Relaxed point defects in BaGa2Sb2 (Pnma)

Each is one defect in a periodic cell, named by the atoms that it adds and removes. Nearby atoms may have rearranged, and its site needn't be the most stable one. Unless it was free, the lattice is the bulk crystal's, which may come from another functional.

One interstitial O atom (Ba24Ga48OSb48), loosely relaxed in r2SCAN+rVV10:
121
Lattice="0 0 -10.2619 0 -13.3111 0 -25.5427 0 0" pbc="T T T"
Sb -10.988 -5.53 -10.064
Sb -10.984 -1.05 -10.057
Sb -1.983 -12.196 -9.975
Sb -1.982 -7.753 -9.973
Sb -1.991 -3.318 -9.976
Ga -20.903 -9.976 -9.924
Ga -20.916 -5.536 -9.937
Ga -20.916 -1.103 -9.934
Ba -7.35 -9.994 -9.739
Ba -7.462 -5.563 -9.734
Ba -7.464 -1.121 -9.732
Ga -13.666 -5.549 -9.193
Ga -13.66 -1.091 -9.194
Ga -13.914 -10.007 -9.004
O -11.934 -10.004 -8.723
Sb -20.844 -12.193 -8.352
Ga -1.998 -9.968 -8.428
Sb -20.839 -7.734 -8.357
Ga -1.997 -5.527 -8.427
Sb -20.81 -3.31 -8.359
Ga -1.999 -1.095 -8.427
Ga -5.469 -12.213 -8.169
Ga -5.47 -7.758 -8.167
Sb -17.148 -5.554 -8.202
Ga -5.482 -3.33 -8.173
Sb -17.154 -1.105 -8.201
Sb -17.265 -9.987 -8.138
Ba -24.557 -12.221 -7.985
Ba -24.554 -7.782 -7.985
Ba -24.549 -3.349 -7.987
Ba -11.826 -7.77 -7.393
Ba -11.783 -3.309 -7.414
Ba -11.787 -12.187 -7.331
Ga -18.34 -12.222 -7.187
Sb -4.342 -9.976 -7.179
Ga -18.333 -7.73 -7.19
Sb -4.341 -5.535 -7.18
Ga -18.278 -3.323 -7.209
Sb -4.343 -1.106 -7.179
Sb -8.015 -12.21 -7.033
Sb -8.016 -7.785 -7.031
Ga -14.801 -5.564 -6.965
Sb -8.014 -3.349 -7.029
Ga -14.804 -1.103 -6.972
Ga -14.956 -9.999 -6.837
Ga -0.882 -9.975 -6.192
Ga -0.883 -5.54 -6.191
Ga -0.884 -1.103 -6.191
Ba -20.271 -9.964 -5.639
Ba -20.275 -5.516 -5.632
Ba -20.274 -1.111 -5.631
Ga -8.101 -1.121 -5.455
Sb -14.847 -12.23 -5.365
Ga -8.101 -9.987 -5.448
Sb -14.839 -7.746 -5.374
Ga -8.105 -5.554 -5.444
Sb -14.791 -3.326 -5.436
Sb -23.764 -10.011 -5.316
Sb -23.762 -5.573 -5.314
Sb -23.763 -1.138 -5.316
Sb -1.776 -12.174 -4.93
Sb -1.776 -7.739 -4.926
Sb -10.735 -5.516 -4.858
Sb -1.779 -3.302 -4.929
Sb -10.732 -1.14 -4.855
Ga -17.475 -12.212 -4.786
Sb -10.73 -9.962 -4.84
Ga -17.466 -7.736 -4.791
Ga -17.423 -3.32 -4.806
Ba -5.281 -12.216 -4.605
Ba -5.277 -7.778 -4.601
Ba -5.277 -3.342 -4.609
Ga -24.649 -12.209 -4.05
Ga -24.649 -7.772 -4.051
Ga -24.654 -3.335 -4.051
Ga -10.735 -12.212 -3.343
Ga -10.74 -7.722 -3.315
Ga -10.727 -3.326 -3.277
Sb -17.526 -9.963 -3.229
Sb -17.533 -5.518 -3.214
Sb -17.529 -1.101 -3.212
Sb -21.186 -12.208 -3.056
Sb -21.186 -7.77 -3.056
Ga -7.246 -9.988 -3.049
Ga -7.239 -5.543 -3.045
Sb -21.198 -3.333 -3.046
Ga -7.244 -1.119 -3.05
Ba -13.733 -9.992 -2.904
Ba -13.752 -5.528 -2.885
Ba -13.747 -1.145 -2.883
Ba -0.974 -9.964 -2.256
Ba -0.983 -5.528 -2.26
Ba -0.986 -1.091 -2.26
Sb -8.386 -12.206 -2.073
Ga -20.053 -9.979 -2.065
Sb -8.378 -7.754 -2.065
Ga -20.057 -5.541 -2.064
Ga -20.056 -1.108 -2.062
Sb -8.378 -3.323 -2.044
Sb -4.708 -10.003 -1.895
Sb -4.718 -5.561 -1.886
Sb -4.719 -1.13 -1.891
Ga -23.532 -12.214 -1.813
Ga -23.533 -7.78 -1.815
Ga -23.546 -3.342 -1.813
Ga -11.871 -12.199 -1.145
Ga -11.88 -7.734 -1.116
Ga -11.858 -3.306 -1.051
Ba -18.053 -12.176 -0.51
Ba -18.05 -7.76 -0.511
Ba -18.073 -3.312 -0.508
Ga -4.611 -12.217 -0.31
Sb -23.539 -9.989 -0.267
Ga -4.61 -7.768 -0.308
Sb -23.548 -5.553 -0.272
Ga -4.623 -3.335 -0.305
Sb -23.549 -1.116 -0.27
Sb -14.486 -12.187 -0.218
Sb -14.475 -7.82 -0.191
Sb -14.544 -3.338 -0.199
Sb -10.761 -9.958 -0.108

One interstitial O atom (Ba24Ga48OSb48, charge -1, atomic moments summing to 0.5 μB), loosely relaxed in r2SCAN+rVV10:
121
Lattice="0 0 -10.2619 0 -13.3111 0 -25.5427 0 0" pbc="T T T"
Ga -20.907 -9.98 -10.061
Sb -10.965 -9.96 -10.083
Ga -20.878 -5.525 -10.064
Sb -10.969 -5.522 -10.08
Ga -20.872 -1.126 -10.064
Sb -10.971 -1.085 -10.08
Sb -1.957 -12.175 -9.874
Sb -1.948 -7.773 -9.867
Sb -2.034 -3.318 -9.903
Ba -7.453 -9.998 -9.706
Ba -7.45 -5.565 -9.702
Ba -7.456 -1.121 -9.702
Ga -13.646 -9.995 -9.229
Ga -13.645 -5.555 -9.228
Ga -13.647 -1.121 -9.23
Sb -20.718 -12.226 -8.513
Sb -20.712 -7.716 -8.509
Sb -20.775 -3.317 -8.462
Ga -1.992 -1.079 -8.352
Sb -17.104 -9.994 -8.302
Ga -1.955 -9.967 -8.276
Sb -17.112 -5.56 -8.284
Ga -1.992 -5.535 -8.348
Sb -17.11 -1.121 -8.292
Ga -5.475 -12.203 -8.135
Ga -5.473 -7.773 -8.134
Ga -5.486 -3.331 -8.13
Ba -24.573 -3.335 -8.024
Ba -24.339 -12.047 -7.865
Ba -24.316 -7.919 -7.883
Ba -11.784 -12.184 -7.407
Ba -11.783 -7.752 -7.407
Ba -11.774 -3.31 -7.407
Ga -18.247 -12.19 -7.306
Ga -18.244 -7.782 -7.3
Ga -18.25 -3.329 -7.307
Sb -4.349 -9.979 -7.114
Sb -4.362 -5.541 -7.133
Sb -4.36 -1.103 -7.133
Sb -8.023 -12.22 -6.998
Ga -14.785 -10.002 -7.004
Sb -8.022 -7.785 -6.998
Ga -14.785 -5.564 -7.004
Sb -8.026 -3.345 -6.995
Ga -14.787 -1.128 -7.007
O -23.035 -9.983 -6.821
Ga -0.864 -5.537 -6.134
Ga -0.863 -1.11 -6.132
Ba -20.53 -9.977 -5.878
Ga -0.946 -9.973 -5.939
Ba -20.236 -5.536 -5.741
Ba -20.235 -1.1 -5.749
Sb -14.784 -12.213 -5.459
Sb -14.785 -7.778 -5.459
Sb -14.768 -3.338 -5.457
Ga -8.121 -9.993 -5.42
Ga -8.109 -5.553 -5.419
Ga -8.114 -1.119 -5.416
Sb -23.729 -5.505 -5.339
Sb -23.727 -1.181 -5.336
Ga -17.438 -12.182 -4.908
Sb -23.824 -9.984 -4.94
Sb -10.759 -9.977 -4.851
Ga -17.439 -7.784 -4.903
Sb -1.854 -7.679 -4.857
Sb -10.747 -5.541 -4.852
Ga -17.412 -3.327 -4.903
Sb -1.783 -3.316 -4.896
Sb -10.753 -1.1 -4.852
Sb -1.846 -12.262 -4.85
Ba -5.315 -12.221 -4.565
Ba -5.314 -7.775 -4.565
Ba -5.272 -3.342 -4.563
Ga -24.743 -12.37 -4.111
Ga -24.759 -7.606 -4.103
Ga -24.672 -3.338 -4.074
Ga -10.752 -12.186 -3.303
Sb -17.535 -9.974 -3.332
Ga -10.751 -7.752 -3.305
Sb -17.514 -5.538 -3.33
Ga -10.742 -3.314 -3.307
Sb -17.514 -1.095 -3.332
Sb -21.198 -12.215 -3.181
Sb -21.207 -7.772 -3.186
Sb -21.212 -3.335 -3.168
Ga -7.291 -9.986 -3.011
Ga -7.277 -5.55 -3.008
Ga -7.279 -1.112 -3.007
Ba -13.773 -10.01 -2.909
Ba -13.755 -5.573 -2.911
Ba -13.756 -1.132 -2.909
Ga -20.065 -9.985 -2.208
Ba -1.091 -9.976 -2.214
Ga -20.06 -5.543 -2.198
Ba -1.033 -5.506 -2.167
Ga -20.053 -1.117 -2.199
Ba -1.01 -1.142 -2.169
Sb -8.422 -12.196 -2.023
Sb -8.421 -7.758 -2.025
Sb -8.41 -3.322 -2.024
Ga -23.536 -12.244 -1.903
Ga -23.541 -7.754 -1.899
Sb -4.767 -10.002 -1.847
Sb -4.752 -5.569 -1.84
Ga -23.54 -3.336 -1.837
Sb -4.752 -1.123 -1.84
Ga -11.884 -12.197 -1.079
Ga -11.882 -7.763 -1.079
Ga -11.878 -3.325 -1.082
Ba -18.061 -12.194 -0.63
Ba -18.059 -7.758 -0.632
Ba -18.068 -3.321 -0.618
Sb -23.543 -9.996 -0.397
Ga -4.591 -12.201 -0.258
Ga -4.582 -7.781 -0.256
Sb -23.528 -5.573 -0.281
Ga -4.654 -3.335 -0.27
Sb -23.519 -1.097 -0.276
Sb -14.551 -12.235 -0.235
Sb -14.548 -7.796 -0.232
Sb -14.55 -3.36 -0.238

One interstitial P atom (Ba24Ga48PSb48, charge -1), loosely relaxed in r2SCAN+rVV10:
121
Lattice="0 0 -10.2619 0 -13.3111 0 -25.5427 0 0" pbc="T T T"
Sb -2.022 -12.181 -9.965
Sb -2.021 -7.763 -9.964
Sb -11.002 -5.562 -10.047
Sb -1.981 -3.315 -9.957
Sb -11.006 -1.014 -10.038
Ga -20.912 -9.979 -9.934
Ga -20.912 -5.547 -9.931
Ga -20.916 -1.102 -9.931
Ba -7.669 -9.995 -9.697
Ba -7.473 -5.581 -9.722
Ba -7.473 -1.099 -9.724
Ga -13.686 -5.577 -9.203
Ga -13.689 -1.073 -9.197
Ga -13.397 -10.005 -8.962
P -10.997 -10.022 -8.715
Sb -20.836 -12.185 -8.356
Ga -2.025 -9.966 -8.411
Sb -20.836 -7.753 -8.358
Ga -2.02 -5.535 -8.424
Sb -20.835 -3.315 -8.355
Ga -2.022 -1.083 -8.424
Sb -17.164 -9.994 -8.164
Sb -17.179 -5.555 -8.197
Ga -5.478 -3.328 -8.182
Sb -17.188 -1.116 -8.194
Ga -5.522 -12.177 -8.149
Ga -5.522 -7.791 -8.146
Ba -24.576 -12.216 -7.985
Ba -24.572 -7.787 -7.987
Ba -24.569 -3.349 -7.976
Ba -11.826 -3.314 -7.466
Ga -18.322 -12.197 -7.201
Ga -18.318 -7.768 -7.205
Ba -11.846 -7.573 -7.194
Sb -4.361 -5.546 -7.184
Ga -18.31 -3.329 -7.198
Sb -4.363 -1.089 -7.187
Ba -11.856 -12.371 -7.114
Sb -4.358 -9.974 -7.148
Sb -7.994 -3.336 -7.063
Sb -8.019 -12.238 -6.969
Sb -8.025 -7.747 -6.974
Ga -14.83 -5.564 -6.97
Ga -14.839 -1.112 -6.971
Ga -14.806 -10.001 -6.933
Ga -0.898 -9.975 -6.182
Ga -0.898 -5.545 -6.191
Ga -0.899 -1.094 -6.192
Ba -20.282 -9.968 -5.638
Ba -20.279 -5.535 -5.636
Ba -20.28 -1.103 -5.634
Sb -14.887 -12.227 -5.367
Ga -8.131 -9.983 -5.426
Sb -14.868 -7.75 -5.381
Ga -8.04 -5.501 -5.434
Sb -14.819 -3.331 -5.444
Ga -8.038 -1.152 -5.433
Sb -23.771 -10.009 -5.305
Sb -23.768 -5.578 -5.309
Sb -23.768 -1.132 -5.311
Sb -1.787 -12.173 -4.912
Sb -1.789 -7.738 -4.912
Sb -10.673 -5.387 -4.869
Sb -1.769 -3.299 -4.922
Sb -10.675 -1.28 -4.858
Ga -17.495 -12.206 -4.796
Sb -10.76 -9.975 -4.826
Ga -17.48 -7.753 -4.803
Ga -17.44 -3.324 -4.8
Ba -5.299 -12.211 -4.583
Ba -5.299 -7.77 -4.581
Ba -5.249 -3.329 -4.602
Ga -24.67 -12.207 -4.046
Ga -24.673 -7.772 -4.043
Ga -24.657 -3.334 -4.047
Ga -10.768 -12.33 -3.41
Ga -10.771 -7.623 -3.411
Sb -17.543 -9.968 -3.232
Sb -17.537 -5.533 -3.216
Ga -10.7 -3.333 -3.179
Sb -17.539 -1.097 -3.214
Sb -21.195 -12.21 -3.053
Sb -21.196 -7.774 -3.053
Ga -7.297 -9.981 -3.026
Ga -7.219 -5.516 -3.032
Sb -21.194 -3.339 -3.049
Ga -7.229 -1.127 -3.022
Ba -13.782 -9.991 -2.928
Ba -13.778 -5.514 -2.906
Ba -13.768 -1.169 -2.895
Ba -1.015 -9.963 -2.241
Ba -0.999 -5.527 -2.239
Ba -0.998 -1.086 -2.239
Sb -8.426 -12.236 -2.083
Ga -20.056 -9.981 -2.062
Sb -8.418 -7.704 -2.098
Ga -20.057 -5.55 -2.059
Ga -20.06 -1.108 -2.059
Sb -8.337 -3.319 -1.998
Sb -4.777 -9.995 -1.863
Sb -4.707 -5.564 -1.867
Sb -4.706 -1.113 -1.869
Ga -23.546 -12.218 -1.816
Ga -23.546 -7.782 -1.814
Ga -23.544 -3.345 -1.812
Ga -11.969 -12.282 -1.24
Ga -11.955 -7.644 -1.234
Ga -11.856 -3.304 -0.99
Sb -10.698 -9.954 -0.896
Ba -18.035 -12.176 -0.51
Ba -18.017 -7.768 -0.509
Ba -18.083 -3.316 -0.507
Ga -4.671 -12.19 -0.282
Sb -23.548 -9.995 -0.268
Ga -4.669 -7.782 -0.278
Sb -23.547 -5.557 -0.263
Ga -4.617 -3.329 -0.301
Sb -23.549 -1.12 -0.264
Sb -14.555 -3.343 -0.196
Sb -14.468 -12.12 -0.137
Sb -14.444 -7.892 -0.123

One interstitial P atom (Ba24Ga48PSb48, charge +1), relaxed in r2SCAN+rVV10:
121
Lattice="0 0 -10.2619 0 -13.3111 0 -25.5427 0 0" pbc="T T T"
P -10.072 -12.617 -10.26
Sb -11.012 -9.652 -10.171
Sb -11.008 -5.429 -10.088
Ga -20.888 -9.979 -9.971
Ga -20.9 -5.536 -9.963
Ga -20.891 -1.093 -9.973
Sb -2.013 -12.187 -9.941
Sb -2.016 -7.757 -9.947
Sb -2.01 -3.314 -9.937
Sb -10.848 -1.644 -9.799
Ba -7.556 -10.056 -9.666
Ba -7.495 -5.549 -9.642
Ba -7.401 -1.138 -9.647
Ga -13.634 -9.935 -9.255
Ga -13.69 -5.517 -9.262
Ga -13.552 -1.21 -9.229
Sb -20.783 -12.182 -8.399
Ga -1.999 -9.962 -8.392
Sb -20.812 -7.751 -8.393
Ga -2.002 -5.535 -8.394
Sb -20.816 -3.301 -8.396
Ga -1.998 -1.09 -8.391
Sb -17.132 -9.985 -8.256
Sb -17.177 -5.543 -8.251
Sb -17.13 -1.116 -8.255
Ga -5.472 -12.194 -8.078
Ga -5.506 -7.79 -8.11
Ga -5.472 -3.34 -8.083
Ba -24.534 -12.219 -7.985
Ba -24.543 -7.782 -7.987
Ba -24.543 -3.346 -7.983
Ba -11.735 -12.172 -7.482
Ba -11.82 -7.678 -7.427
Ga -18.256 -12.199 -7.258
Ga -18.281 -7.765 -7.257
Ga -18.292 -3.314 -7.257
Ba -11.85 -3.455 -7.179
Sb -4.333 -9.973 -7.113
Sb -4.341 -5.564 -7.129
Sb -4.332 -1.105 -7.112
Ga -14.776 -9.989 -7.036
Ga -14.833 -5.534 -7.034
Ga -14.775 -1.12 -7.038
Sb -7.964 -12.218 -6.879
Sb -8.011 -7.81 -6.939
Sb -7.991 -3.343 -6.916
Ga -0.867 -9.974 -6.167
Ga -0.877 -5.54 -6.165
Ga -0.868 -1.098 -6.166
Ba -20.255 -9.971 -5.686
Ba -20.269 -5.532 -5.688
Ba -20.261 -1.087 -5.686
Sb -14.773 -12.197 -5.485
Sb -14.812 -7.751 -5.507
Sb -14.848 -3.31 -5.461
Ga -8.078 -5.567 -5.37
Ga -8.109 -1.114 -5.351
Sb -23.75 -10.007 -5.309
Ga -8.134 -10.007 -5.332
Sb -23.757 -5.572 -5.313
Sb -23.752 -1.134 -5.309
Ga -17.412 -12.192 -4.862
Sb -1.773 -12.17 -4.906
Sb -10.786 -9.883 -4.926
Ga -17.434 -7.758 -4.859
Sb -1.777 -7.74 -4.901
Ga -17.468 -3.313 -4.851
Sb -1.774 -3.296 -4.905
Sb -10.767 -1.101 -4.905
Sb -10.714 -5.569 -4.812
Ba -5.23 -12.209 -4.514
Ba -5.259 -7.768 -4.535
Ba -5.254 -3.367 -4.541
Ga -24.639 -12.206 -4.041
Ga -24.646 -7.77 -4.043
Ga -24.646 -3.334 -4.043
Ga -10.906 -12.127 -3.481
Sb -17.53 -9.964 -3.278
Ga -10.805 -7.733 -3.255
Sb -17.553 -5.528 -3.285
Ga -10.755 -3.303 -3.341
Sb -17.534 -1.085 -3.277
Sb -21.199 -12.204 -3.097
Sb -21.197 -7.773 -3.098
Sb -21.193 -3.329 -3.099
Ba -13.848 -9.906 -2.965
Ga -7.267 -5.557 -2.961
Ba -13.867 -5.542 -2.988
Ga -7.259 -1.171 -2.951
Ga -7.3 -9.923 -2.909
Ba -13.807 -1.093 -2.934
Sb -8.561 -12.239 -2.176
Ba -0.974 -9.962 -2.229
Ba -0.985 -5.525 -2.23
Ba -0.971 -1.089 -2.229
Ga -20.059 -9.984 -2.112
Ga -20.075 -5.543 -2.11
Ga -20.06 -1.095 -2.114
Sb -8.469 -7.734 -1.965
Sb -8.448 -3.342 -1.999
Ga -23.524 -12.212 -1.809
Sb -4.79 -9.995 -1.801
Ga -23.522 -7.778 -1.814
Sb -4.758 -5.565 -1.804
Ga -23.52 -3.34 -1.816
Sb -4.758 -1.129 -1.811
Ga -11.905 -11.862 -1.221
Ga -11.977 -3.361 -1.194
Ga -11.996 -7.543 -1.083
Ba -18.007 -12.188 -0.567
Ba -18.103 -7.746 -0.564
Ba -18.095 -3.309 -0.571
Sb -23.526 -9.989 -0.272
Sb -23.535 -5.552 -0.275
Sb -14.596 -3.341 -0.275
Sb -23.528 -1.115 -0.276
Sb -14.38 -12.264 -0.197
Ga -4.649 -12.204 -0.229
Sb -14.624 -7.761 -0.249
Ga -4.658 -7.773 -0.23
Ga -4.645 -3.342 -0.225

One interstitial P atom (Ba24Ga48PSb48, atomic moments summing to 0.5 μB), loosely relaxed in r2SCAN+rVV10:
121
Lattice="0 0 -10.2619 0 -13.3111 0 -25.5427 0 0" pbc="T T T"
P -10.167 -12.699 -10.085
Sb -10.998 -9.693 -10.127
Sb -11.015 -5.435 -10.067
Sb -2.011 -12.184 -9.959
Ga -20.896 -9.977 -9.963
Sb -2.009 -7.747 -9.963
Ga -20.913 -5.538 -9.952
Sb -2.01 -3.308 -9.96
Ga -20.902 -1.09 -9.96
Ba -7.537 -10.05 -9.702
Ba -7.499 -5.533 -9.691
Sb -10.919 -1.702 -9.7
Ba -7.447 -1.095 -9.704
Ga -13.692 -5.528 -9.25
Ga -13.618 -9.957 -9.248
Ga -13.594 -1.242 -9.188
Sb -20.804 -12.178 -8.386
Ga -2.01 -9.956 -8.416
Sb -20.823 -7.752 -8.38
Ga -2.007 -5.524 -8.417
Sb -20.834 -3.302 -8.382
Ga -2.01 -1.087 -8.412
Sb -17.14 -9.987 -8.238
Ga -5.509 -7.768 -8.154
Sb -17.187 -5.543 -8.228
Sb -17.159 -1.119 -8.223
Ga -5.475 -12.189 -8.117
Ga -5.49 -3.325 -8.125
Ba -24.552 -12.216 -7.991
Ba -24.557 -7.779 -7.991
Ba -24.56 -3.343 -7.991
Ba -11.78 -12.186 -7.417
Ba -11.802 -7.696 -7.407
Ga -18.282 -12.195 -7.24
Sb -4.345 -9.956 -7.153
Ga -18.291 -7.767 -7.239
Sb -4.349 -5.544 -7.17
Ga -18.314 -3.319 -7.235
Ba -11.892 -3.467 -7.094
Sb -4.345 -1.097 -7.147
Ga -14.775 -10 -7.028
Sb -8.018 -7.772 -7.003
Ga -14.837 -5.55 -7.015
Sb -7.997 -3.34 -6.96
Ga -14.803 -1.145 -7.001
Sb -7.955 -12.2 -6.905
Ga -0.882 -9.971 -6.187
Ga -0.888 -5.534 -6.185
Ga -0.883 -1.097 -6.184
Ba -20.259 -9.97 -5.668
Ba -20.275 -5.536 -5.67
Ba -20.267 -1.083 -5.669
Sb -14.805 -12.208 -5.46
Sb -14.813 -7.767 -5.479
Ga -8.09 -9.965 -5.392
Ga -8.075 -5.553 -5.412
Sb -14.89 -3.334 -5.414
Ga -8.084 -1.11 -5.394
Sb -23.758 -10.005 -5.319
Sb -23.763 -5.568 -5.32
Sb -23.76 -1.132 -5.319
Sb -1.772 -12.168 -4.918
Sb -10.74 -9.899 -4.904
Sb -1.777 -7.734 -4.919
Sb -1.779 -3.295 -4.917
Sb -10.733 -1.084 -4.871
Ga -17.432 -12.186 -4.845
Ga -17.437 -7.757 -4.842
Sb -10.701 -5.586 -4.789
Ga -17.502 -3.318 -4.823
Ba -5.262 -12.198 -4.562
Ba -5.265 -7.747 -4.578
Ba -5.276 -3.348 -4.574
Ga -24.651 -12.203 -4.054
Ga -24.654 -7.767 -4.055
Ga -24.654 -3.331 -4.053
Ga -10.769 -12.124 -3.402
Sb -17.522 -9.963 -3.256
Sb -17.552 -5.53 -3.26
Ga -10.741 -3.3 -3.334
Sb -17.54 -1.082 -3.26
Ga -10.772 -7.754 -3.235
Sb -21.195 -12.201 -3.084
Sb -21.198 -7.776 -3.082
Sb -21.195 -3.328 -3.083
Ga -7.228 -9.917 -3.003
Ba -13.829 -5.562 -2.954
Ga -7.272 -5.544 -2.995
Ga -7.24 -1.136 -3.002
Ba -13.782 -9.935 -2.937
Ba -13.771 -1.096 -2.917
Sb -8.398 -12.176 -2.177
Ba -0.982 -9.959 -2.242
Ba -0.993 -5.521 -2.244
Ba -0.982 -1.083 -2.243
Ga -20.049 -9.984 -2.096
Ga -20.076 -5.546 -2.095
Ga -20.061 -1.091 -2.095
Sb -8.416 -7.744 -1.998
Sb -8.426 -3.316 -2.023
Ga -23.534 -12.212 -1.822
Sb -4.736 -9.98 -1.848
Ga -23.537 -7.78 -1.822
Sb -4.752 -5.548 -1.84
Ga -23.533 -3.338 -1.821
Sb -4.738 -1.12 -1.85
Ga -11.854 -11.922 -1.18
Ga -11.965 -3.362 -1.182
Ga -11.95 -7.576 -1.052
Ba -17.998 -12.19 -0.545
Ba -18.097 -7.744 -0.543
Ba -18.107 -3.307 -0.549
Ga -4.649 -12.195 -0.272
Sb -23.534 -9.989 -0.275
Ga -4.65 -7.761 -0.274
Sb -23.544 -5.552 -0.28
Sb -14.613 -3.36 -0.271
Ga -4.649 -3.324 -0.263
Sb -23.537 -1.112 -0.277
Sb -14.371 -12.284 -0.187
Sb -14.61 -7.784 -0.24

One interstitial Cu atom (Ba24CuGa48Sb48, charge +1), relaxed in r2SCAN+rVV10:
121
Lattice="0 0 -10.2619 0 -13.3111 0 -25.5427 0 0" pbc="T T T"
Sb -10.962 -9.931 -10.079
Sb -10.998 -5.521 -10.087
Sb -10.966 -1.102 -10.079
Sb -2.02 -12.19 -9.976
Ga -20.907 -9.976 -9.968
Sb -2.02 -7.753 -9.98
Ga -20.91 -5.54 -9.964
Sb -2.021 -3.316 -9.977
Ga -20.906 -1.104 -9.967
Ba -7.459 -9.992 -9.727
Ba -7.477 -5.557 -9.729
Ba -7.46 -1.124 -9.727
Ga -13.605 -9.945 -9.257
Ga -13.611 -1.159 -9.268
Ga -13.66 -5.552 -9.223
Sb -20.809 -12.186 -8.393
Ga -2.02 -9.963 -8.431
Sb -20.814 -7.748 -8.387
Ga -2.021 -5.528 -8.432
Sb -20.814 -3.313 -8.386
Ga -2.02 -1.091 -8.431
Sb -17.195 -1.161 -8.266
Ga -5.492 -12.204 -8.169
Sb -17.179 -9.959 -8.249
Ga -5.491 -7.765 -8.17
Sb -17.143 -5.553 -8.232
Ga -5.491 -3.329 -8.171
Cu -15.643 -12.253 -8.007
Ba -24.572 -12.218 -7.999
Ba -24.57 -7.782 -8
Ba -24.567 -3.345 -8.002
Ba -11.758 -12.18 -7.422
Ba -11.767 -7.723 -7.389
Ba -11.766 -3.327 -7.393
Ga -18.292 -12.201 -7.224
Sb -4.363 -9.976 -7.178
Ga -18.305 -7.726 -7.213
Sb -4.363 -5.538 -7.178
Ga -18.307 -3.368 -7.21
Sb -4.362 -1.102 -7.177
Ga -14.771 -1.228 -7.051
Sb -8.034 -12.217 -7.024
Ga -14.766 -9.922 -7.036
Sb -8.029 -7.779 -7.019
Ga -14.796 -5.563 -6.994
Sb -8.03 -3.345 -7.019
Ga -0.898 -9.974 -6.199
Ga -0.903 -5.536 -6.198
Ga -0.898 -1.1 -6.199
Ba -20.276 -9.968 -5.677
Ba -20.304 -5.534 -5.656
Ba -20.28 -1.098 -5.677
Sb -14.787 -12.219 -5.487
Ga -8.123 -9.99 -5.447
Sb -14.796 -7.766 -5.43
Ga -8.118 -5.552 -5.443
Sb -14.799 -3.351 -5.429
Ga -8.122 -1.114 -5.449
Sb -23.769 -10.01 -5.329
Sb -23.778 -5.572 -5.327
Sb -23.768 -1.136 -5.33
Sb -1.789 -12.173 -4.933
Sb -10.769 -9.971 -4.866
Sb -1.792 -7.738 -4.932
Sb -10.758 -5.537 -4.854
Sb -1.79 -3.297 -4.932
Sb -10.769 -1.101 -4.862
Ga -17.434 -12.196 -4.827
Ga -17.431 -7.759 -4.832
Ga -17.432 -3.322 -4.828
Ba -5.29 -12.213 -4.6
Ba -5.293 -7.778 -4.598
Ba -5.292 -3.339 -4.599
Ga -24.666 -12.209 -4.066
Ga -24.668 -7.775 -4.064
Ga -24.667 -3.332 -4.063
Ga -10.734 -12.183 -3.351
Sb -17.524 -9.969 -3.261
Ga -10.75 -7.748 -3.315
Sb -17.528 -5.533 -3.262
Ga -10.749 -3.312 -3.314
Sb -17.523 -1.091 -3.258
Sb -21.201 -12.208 -3.095
Sb -21.203 -7.774 -3.095
Sb -21.2 -3.334 -3.092
Ga -7.289 -9.982 -3.04
Ga -7.281 -5.545 -3.04
Ga -7.289 -1.11 -3.042
Ba -13.77 -10.002 -2.897
Ba -13.749 -5.568 -2.904
Ba -13.769 -1.13 -2.889
Ba -1.004 -9.964 -2.259
Ba -1.001 -5.527 -2.262
Ba -1 -1.088 -2.258
Ga -20.066 -9.982 -2.107
Sb -8.418 -7.755 -2.053
Ga -20.072 -5.548 -2.105
Sb -8.417 -3.318 -2.05
Ga -20.067 -1.105 -2.107
Sb -8.426 -12.193 -2.043
Sb -4.758 -10.002 -1.889
Sb -4.754 -5.563 -1.888
Sb -4.76 -1.123 -1.89
Ga -23.544 -12.218 -1.834
Ga -23.544 -7.784 -1.832
Ga -23.543 -3.342 -1.831
Ga -11.797 -12.189 -1.075
Ga -11.896 -7.753 -1.094
Ga -11.895 -3.327 -1.094
Ba -18.104 -12.184 -0.55
Ba -18.099 -7.746 -0.556
Ba -18.1 -3.328 -0.567
Ga -4.652 -12.208 -0.31
Sb -23.54 -9.995 -0.283
Ga -4.653 -7.771 -0.312
Sb -23.541 -5.557 -0.286
Ga -4.654 -3.333 -0.313
Sb -23.539 -1.117 -0.285
Sb -14.594 -12.226 -0.193
Sb -14.582 -7.779 -0.237
Sb -14.584 -3.37 -0.242
